Relaxed structures from a DFT study of the Ti-terminated rock-salt TiN(111) / fcc Al(111) junction

They can include metastable forms and reference structures, such as a clean host or a free molecule. Learned potentials proposed many of the starting structures, and made any amorphous part.

The stack (Al20N16Ti20), relaxed in r2SCAN under constraints:
56
Lattice="5.8172 0 0 -2.9086 5.0379 0 0 0 35" pbc="T T F"
Ti 0 0 6.5
Ti 2.909 0 6.5
Ti -1.454 2.519 6.5
Ti 1.454 2.519 6.5
N 1.454 0.84 7.745
N 4.363 0.84 7.745
N 0 3.359 7.745
N 2.909 3.359 7.745
Ti 0 1.679 8.99
Ti 2.909 1.679 8.99
Ti -1.454 4.198 8.99
Ti 1.454 4.198 8.99
N 0 0 10.234
N 2.909 0 10.234
N -1.454 2.519 10.234
N 1.454 2.519 10.234
Ti 1.455 0.84 11.493
Ti 4.363 0.84 11.493
Ti 0 3.359 11.493
Ti 2.909 3.359 11.493
N 0 1.679 12.747
N 2.909 1.679 12.747
N -1.454 4.198 12.747
N 1.455 4.198 12.747
Ti 0 0 14.001
Ti 2.909 0 14.001
Ti -1.454 2.519 14.001
Ti 1.454 2.519 14.001
N 1.455 0.84 15.237
N 4.364 0.84 15.237
N 0.001 3.359 15.237
N 2.91 3.359 15.237
Ti 0.002 1.68 16.428
Ti 2.911 1.68 16.428
Ti -1.452 4.199 16.428
Ti 1.457 4.199 16.428
Al -1.451 2.515 18.649
Al 1.458 2.515 18.649
Al -2.905 5.033 18.649
Al 0.004 5.033 18.649
Al 0.004 1.664 20.923
Al 2.913 1.664 20.923
Al -1.45 4.183 20.923
Al 1.459 4.183 20.923
Al 1.466 0.803 23.201
Al 4.375 0.803 23.201
Al 0.012 3.322 23.201
Al 2.92 3.322 23.201
Al 1.463 2.472 25.476
Al 4.371 2.472 25.476
Al 0.008 4.991 25.476
Al 2.917 4.991 25.476
Al 0.008 1.633 27.727
Al 2.917 1.633 27.727
Al -1.446 4.152 27.727
Al 1.463 4.152 27.727

The stack (Al20N16Ti20), relaxed in r2SCAN under constraints:
56
Lattice="5.8172 0 0 -2.9086 5.0379 0 0 0 35" pbc="T T F"
Ti 0 0 6.5
Ti 2.909 0 6.5
Ti -1.454 2.519 6.5
Ti 1.454 2.519 6.5
N 1.454 0.84 7.745
N 4.363 0.84 7.745
N 0 3.359 7.745
N 2.909 3.359 7.745
Ti 0 1.679 8.99
Ti 2.909 1.679 8.99
Ti -1.454 4.198 8.99
Ti 1.454 4.198 8.99
N 0 0 10.234
N 2.909 0 10.234
N -1.454 2.519 10.234
N 1.454 2.519 10.234
Ti 1.455 0.84 11.492
Ti 4.363 0.84 11.492
Ti 0 3.359 11.492
Ti 2.909 3.359 11.492
N 0 1.679 12.744
N 2.909 1.679 12.744
N -1.454 4.198 12.744
N 1.455 4.198 12.744
Ti 0 0 14.002
Ti 2.909 0 14.002
Ti -1.454 2.519 14.002
Ti 1.455 2.519 14.002
N 1.455 0.84 15.24
N 4.364 0.84 15.24
N 0.001 3.359 15.24
N 2.91 3.359 15.24
Ti 0.002 1.68 16.418
Ti 2.911 1.68 16.418
Ti -1.452 4.199 16.418
Ti 1.457 4.199 16.418
Al 1.454 2.518 18.657
Al 4.362 2.518 18.657
Al -0.001 5.036 18.657
Al 2.908 5.036 18.657
Al 1.442 0.839 20.967
Al 4.351 0.839 20.967
Al -0.012 3.358 20.967
Al 2.897 3.358 20.967
Al -0.022 1.687 23.215
Al 2.887 1.687 23.215
Al -1.476 4.206 23.215
Al 1.432 4.206 23.215
Al 2.879 0.013 25.487
Al 5.788 0.013 25.487
Al 1.425 2.532 25.487
Al 4.333 2.532 25.487
Al 1.425 0.853 27.738
Al 4.333 0.853 27.738
Al -0.03 3.372 27.738
Al 2.879 3.372 27.738

The stack (Al20N16Ti20), relaxed in r2SCAN under constraints:
56
Lattice="5.8172 0 0 -2.9086 5.0379 0 0 0 35" pbc="T T F"
Ti 0 0 6.5
Ti 2.909 0 6.5
Ti -1.454 2.519 6.5
Ti 1.454 2.519 6.5
N 1.454 0.84 7.745
N 4.363 0.84 7.745
N 0 3.359 7.745
N 2.909 3.359 7.745
Ti 0 1.679 8.99
Ti 2.909 1.679 8.99
Ti -1.454 4.198 8.99
Ti 1.454 4.198 8.99
N 0 0 10.234
N 2.909 0 10.234
N -1.454 2.519 10.234
N 1.454 2.519 10.234
Ti 1.455 0.84 11.492
Ti 4.363 0.84 11.492
Ti 0 3.359 11.492
Ti 2.909 3.359 11.492
N 0 1.679 12.746
N 2.909 1.679 12.746
N -1.454 4.198 12.746
N 1.455 4.198 12.746
Ti 0 0 14.001
Ti 2.909 0 14.001
Ti -1.454 2.519 14.001
Ti 1.455 2.519 14.001
N 1.455 0.84 15.239
N 4.364 0.84 15.239
N 0.001 3.359 15.239
N 2.91 3.359 15.239
Ti 0.003 1.68 16.427
Ti 2.911 1.68 16.427
Ti -1.452 4.199 16.427
Ti 1.457 4.199 16.427
Al 0 0.003 18.65
Al 2.909 0.003 18.65
Al -1.454 2.522 18.65
Al 1.454 2.522 18.65
Al -0.011 1.701 20.938
Al 2.897 1.701 20.938
Al -1.466 4.22 20.938
Al 1.443 4.22 20.938
Al -0.028 0.054 23.243
Al 2.881 0.054 23.243
Al -1.482 2.573 23.243
Al 1.426 2.573 23.243
Al 1.424 0.904 25.514
Al 4.332 0.904 25.514
Al -0.031 3.423 25.514
Al 2.878 3.423 25.514
Al -0.031 1.744 27.765
Al 2.878 1.744 27.765
Al -1.485 4.263 27.765
Al 1.424 4.263 27.765

The stack (Al20N16Ti20), relaxed in r2SCAN under constraints:
56
Lattice="5.8172 0 0 -2.9086 5.0379 0 0 0 35" pbc="T T F"
Ti 0 0 6.5
Ti 2.909 0 6.5
Ti -1.454 2.519 6.5
Ti 1.454 2.519 6.5
N 1.454 0.84 7.745
N 4.363 0.84 7.745
N 0 3.359 7.745
N 2.909 3.359 7.745
Ti 0 1.679 8.99
Ti 2.909 1.679 8.99
Ti -1.454 4.198 8.99
Ti 1.454 4.198 8.99
N 0 0 10.234
N 2.909 0 10.234
N -1.454 2.519 10.234
N 1.454 2.519 10.234
Ti 1.454 0.84 11.49
Ti 4.363 0.84 11.49
Ti 0 3.359 11.49
Ti 2.909 3.359 11.49
N 0 1.68 12.747
N 2.909 1.68 12.747
N -1.454 4.199 12.747
N 1.455 4.199 12.747
Ti 0 0 14.008
Ti 2.909 0 14.008
Ti -1.454 2.519 14.008
Ti 1.454 2.519 14.008
N 1.455 0.84 15.23
N 4.364 0.84 15.23
N 0.001 3.359 15.23
N 2.909 3.359 15.23
Ti 0.002 1.681 16.431
Ti 2.911 1.681 16.431
Ti -1.452 4.2 16.431
Ti 1.456 4.2 16.431
Al 1.455 0.849 18.687
Al 4.363 0.849 18.687
Al 0.001 3.368 18.687
Al 2.909 3.368 18.687
Al 0 1.699 20.96
Al 2.909 1.699 20.96
Al -1.454 4.218 20.96
Al 1.454 4.218 20.96
Al -0.009 0.041 23.25
Al 2.9 0.041 23.25
Al -1.463 2.56 23.25
Al 1.445 2.56 23.25
Al 1.447 0.891 25.528
Al 4.356 0.891 25.528
Al -0.007 3.41 25.528
Al 2.902 3.41 25.528
Al -0.007 1.731 27.779
Al 2.902 1.731 27.779
Al -1.461 4.25 27.779
Al 1.447 4.25 27.779

The stack (Al20N16Ti20), relaxed in r2SCAN under constraints:
56
Lattice="5.8172 0 0 -2.9086 5.0379 0 0 0 35" pbc="T T F"
Ti 0 0 6.5
Ti 2.909 0 6.5
Ti -1.454 2.519 6.5
Ti 1.454 2.519 6.5
N 1.454 0.84 7.745
N 4.363 0.84 7.745
N 0 3.359 7.745
N 2.909 3.359 7.745
Ti 0 1.679 8.99
Ti 2.909 1.679 8.99
Ti -1.454 4.198 8.99
Ti 1.454 4.198 8.99
N 0 0 10.234
N 2.909 0 10.234
N -1.454 2.519 10.234
N 1.454 2.519 10.234
Ti 1.455 0.84 11.491
Ti 4.363 0.84 11.491
Ti 0 3.359 11.491
Ti 2.909 3.359 11.491
N 0 1.679 12.742
N 2.909 1.679 12.742
N -1.454 4.198 12.742
N 1.455 4.198 12.742
Ti 0 0 14.002
Ti 2.909 0 14.002
Ti -1.454 2.519 14.002
Ti 1.455 2.519 14.002
N 1.455 0.84 15.242
N 4.364 0.84 15.242
N 0.001 3.359 15.242
N 2.91 3.359 15.242
Ti 0.002 1.68 16.416
Ti 2.911 1.68 16.416
Ti -1.452 4.199 16.416
Ti 1.457 4.199 16.416
Al 0.001 0.003 18.659
Al 2.91 0.003 18.659
Al -1.453 2.522 18.659
Al 1.455 2.522 18.659
Al 1.437 0.857 20.985
Al 4.346 0.857 20.985
Al -0.017 3.376 20.985
Al 2.891 3.376 20.985
Al 2.886 0.019 23.267
Al 5.795 0.019 23.267
Al 1.432 2.538 23.267
Al 4.341 2.538 23.267
Al -0.021 1.693 25.536
Al 2.888 1.693 25.536
Al -1.475 4.212 25.536
Al 1.433 4.212 25.536
Al 1.433 0.854 27.788
Al 4.342 0.854 27.788
Al -0.021 3.372 27.788
Al 2.888 3.372 27.788

The stack (Al20N16Ti20), relaxed in r2SCAN under constraints:
56
Lattice="5.8172 0 0 -2.9086 5.0379 0 0 0 35" pbc="T T F"
Ti 0 0 6.5
Ti 2.909 0 6.5
Ti -1.454 2.519 6.5
Ti 1.454 2.519 6.5
N 1.454 0.84 7.745
N 4.363 0.84 7.745
N 0 3.359 7.745
N 2.909 3.359 7.745
Ti 0 1.679 8.99
Ti 2.909 1.679 8.99
Ti -1.454 4.198 8.99
Ti 1.454 4.198 8.99
N 0 0 10.234
N 2.909 0 10.234
N -1.454 2.519 10.234
N 1.454 2.519 10.234
Ti 1.455 0.84 11.489
Ti 4.363 0.84 11.489
Ti 0 3.359 11.489
Ti 2.909 3.359 11.489
N 0.001 1.679 12.744
N 2.909 1.679 12.744
N -1.454 4.198 12.744
N 1.455 4.198 12.744
Ti 0.001 0 14.01
Ti 2.909 0 14.01
Ti -1.454 2.519 14.01
Ti 1.455 2.519 14.01
N 1.455 0.84 15.233
N 4.364 0.84 15.233
N 0.001 3.359 15.233
N 2.91 3.359 15.233
Ti 0.002 1.68 16.42
Ti 2.911 1.68 16.42
Ti -1.452 4.199 16.42
Ti 1.456 4.199 16.42
Al 1.46 0.846 18.696
Al 4.369 0.846 18.696
Al 0.006 3.365 18.696
Al 2.914 3.364 18.696
Al 0.016 0.009 21.001
Al 2.925 0.009 21.001
Al -1.438 2.528 21.001
Al 1.47 2.528 21.001
Al 0.027 1.681 23.258
Al 2.936 1.682 23.258
Al -1.427 4.2 23.258
Al 1.482 4.2 23.258
Al 1.49 0.837 25.535
Al 4.399 0.837 25.535
Al 0.036 3.356 25.535
Al 2.944 3.356 25.535
Al -1.419 2.517 27.787
Al 1.49 2.517 27.787
Al -2.873 5.036 27.787
Al 0.036 5.036 27.787

The stack (Al20N16Ti20, net moment 4.1 μB), relaxed in r2SCAN under constraints:
56
Lattice="5.8172 0 0 -2.9086 5.0379 0 0 0 35" pbc="T T F"
Ti 0 0 6.5
Ti 2.909 0 6.5
Ti -1.454 2.519 6.5
Ti 1.454 2.519 6.5
N 1.454 0.84 7.745
N 4.363 0.84 7.745
N 0 3.359 7.745
N 2.909 3.359 7.745
Ti 0 1.679 8.99
Ti 2.909 1.679 8.99
Ti -1.454 4.198 8.99
Ti 1.454 4.198 8.99
N 0 0 10.234
N 2.909 0 10.234
N -1.454 2.519 10.234
N 1.454 2.519 10.234
Ti 1.455 0.84 11.488
Ti 4.363 0.84 11.488
Ti 0 3.359 11.488
Ti 2.909 3.359 11.488
N 0 1.679 12.745
N 2.909 1.679 12.745
N -1.454 4.198 12.745
N 1.455 4.198 12.745
Ti 0.001 0 14.003
Ti 2.909 0 14.003
Ti -1.454 2.519 14.003
Ti 1.455 2.519 14.003
N 1.455 0.84 15.239
N 4.364 0.84 15.239
N 0.001 3.359 15.239
N 2.91 3.359 15.239
Ti 0.002 1.68 16.42
Ti 2.911 1.68 16.42
Ti -1.452 4.199 16.42
Ti 1.456 4.199 16.42
Al 1.454 2.517 18.657
Al 4.363 2.517 18.657
Al 0 5.036 18.657
Al 2.908 5.036 18.657
Al 1.441 0.839 20.966
Al 4.35 0.839 20.966
Al -0.013 3.358 20.966
Al 2.896 3.358 20.966
Al -0.022 1.687 23.215
Al 2.887 1.687 23.215
Al -1.476 4.205 23.215
Al 1.432 4.205 23.215
Al 2.879 0.013 25.487
Al 5.788 0.013 25.487
Al 1.425 2.532 25.487
Al 4.333 2.532 25.487
Al 1.425 0.853 27.738
Al 4.333 0.853 27.738
Al -0.03 3.372 27.738
Al 2.879 3.372 27.738

The stack (Al20N16Ti20, net moment 4.1 μB), relaxed in r2SCAN under constraints:
56
Lattice="5.8172 0 0 -2.9086 5.0379 0 0 0 35" pbc="T T F"
Ti 0 0 6.5
Ti 2.909 0 6.5
Ti -1.454 2.519 6.5
Ti 1.454 2.519 6.5
N 1.454 0.84 7.745
N 4.363 0.84 7.745
N 0 3.359 7.745
N 2.909 3.359 7.745
Ti 0 1.679 8.99
Ti 2.909 1.679 8.99
Ti -1.454 4.198 8.99
Ti 1.454 4.198 8.99
N 0 0 10.234
N 2.909 0 10.234
N -1.454 2.519 10.234
N 1.454 2.519 10.234
Ti 1.454 0.84 11.489
Ti 4.363 0.84 11.489
Ti 0 3.359 11.489
Ti 2.909 3.359 11.489
N 0 1.68 12.748
N 2.908 1.68 12.748
N -1.454 4.199 12.748
N 1.454 4.199 12.748
Ti 0 0.001 14.002
Ti 2.908 0.001 14.002
Ti -1.455 2.52 14.002
Ti 1.454 2.52 14.002
N 1.454 0.841 15.237
N 4.363 0.841 15.237
N 0 3.36 15.237
N 2.909 3.36 15.237
Ti 0.001 1.682 16.429
Ti 2.91 1.682 16.429
Ti -1.453 4.201 16.429
Ti 1.455 4.201 16.429
Al -1.452 2.517 18.649
Al 1.457 2.517 18.649
Al -2.906 5.036 18.649
Al 0.002 5.036 18.649
Al 0.004 1.666 20.922
Al 2.912 1.666 20.922
Al -1.451 4.184 20.922
Al 1.458 4.184 20.922
Al 1.466 0.804 23.201
Al 4.374 0.804 23.201
Al 0.011 3.323 23.201
Al 2.92 3.323 23.201
Al 1.463 2.472 25.476
Al 4.371 2.472 25.476
Al 0.008 4.991 25.476
Al 2.917 4.991 25.476
Al 0.008 1.633 27.727
Al 2.917 1.633 27.727
Al -1.446 4.152 27.727
Al 1.463 4.152 27.727

One of the parted halves (N16Ti20), relaxed in r2SCAN with the first 16 atoms held:
36
Lattice="5.8172 0 0 -2.9086 5.0379 0 0 0 35" pbc="T T F"
Ti 0 0 6.5
Ti 2.909 0 6.5
Ti -1.454 2.519 6.5
Ti 1.454 2.519 6.5
N 1.454 0.84 7.745
N 4.363 0.84 7.745
N 0 3.359 7.745
N 2.909 3.359 7.745
Ti 0 1.679 8.99
Ti 2.909 1.679 8.99
Ti -1.454 4.198 8.99
Ti 1.454 4.198 8.99
N 0 0 10.234
N 2.909 0 10.234
N -1.454 2.519 10.234
N 1.454 2.519 10.234
Ti 1.454 0.84 11.487
Ti 4.363 0.84 11.487
Ti 0 3.359 11.487
Ti 2.909 3.359 11.487
N 0 1.679 12.738
N 2.909 1.68 12.738
N -1.454 4.198 12.738
N 1.455 4.198 12.738
Ti 0.001 0 14.007
Ti 2.909 0 14.007
Ti -1.454 2.519 14.007
Ti 1.455 2.519 14.007
N 1.455 0.84 15.242
N 4.364 0.84 15.242
N 0.001 3.359 15.242
N 2.91 3.359 15.243
Ti 0.001 1.68 16.394
Ti 2.91 1.68 16.393
Ti -1.453 4.199 16.394
Ti 1.455 4.199 16.394

One of the parted halves (N16Ti20, net moment 7.6 μB), relaxed in r2SCAN with the first 16 atoms held:
36
Lattice="5.8172 0 0 -2.9086 5.0379 0 0 0 35" pbc="T T F"
Ti 0 0 6.5
Ti 2.909 0 6.5
Ti -1.454 2.519 6.5
Ti 1.454 2.519 6.5
N 1.454 0.84 7.745
N 4.363 0.84 7.745
N 0 3.359 7.745
N 2.909 3.359 7.745
Ti 0 1.679 8.99
Ti 2.909 1.679 8.99
Ti -1.454 4.198 8.99
Ti 1.454 4.198 8.99
N 0 0 10.234
N 2.909 0 10.234
N -1.454 2.519 10.234
N 1.454 2.519 10.234
Ti 1.455 0.84 11.484
Ti 4.363 0.84 11.484
Ti 0 3.358 11.484
Ti 2.909 3.358 11.484
N 0 1.679 12.74
N 2.909 1.679 12.741
N -1.454 4.198 12.74
N 1.454 4.198 12.74
Ti 2.909 0 13.999
Ti -1.454 2.518 13.999
Ti 1.454 2.518 13.999
Ti -2.908 5.037 13.998
N 1.455 0.839 15.239
N 4.364 0.839 15.239
N 0.001 3.358 15.238
N 2.909 3.358 15.239
Ti 0.001 1.679 16.402
Ti 2.91 1.679 16.403
Ti -1.453 4.198 16.403
Ti 1.456 4.198 16.403

One of the parted halves (Al20), relaxed in r2SCAN with the first 8 atoms held:
20
Lattice="5.8172 0 0 -2.9086 5.0379 0 0 0 35" pbc="T T F"
Al 2.879 0.013 25.487
Al 5.788 0.013 25.487
Al 1.425 2.532 25.487
Al 4.333 2.532 25.487
Al 1.425 0.853 27.738
Al 4.333 0.853 27.738
Al -0.03 3.372 27.738
Al 2.879 3.372 27.738
Al 1.431 2.503 18.673
Al 4.339 2.502 18.674
Al -0.025 5.021 18.674
Al 2.884 5.022 18.675
Al 1.43 0.827 20.96
Al 4.338 0.827 20.96
Al -0.023 3.345 20.959
Al 2.885 3.346 20.96
Al -0.026 1.679 23.223
Al 2.882 1.679 23.223
Al -1.481 4.198 23.223
Al 1.428 4.198 23.223
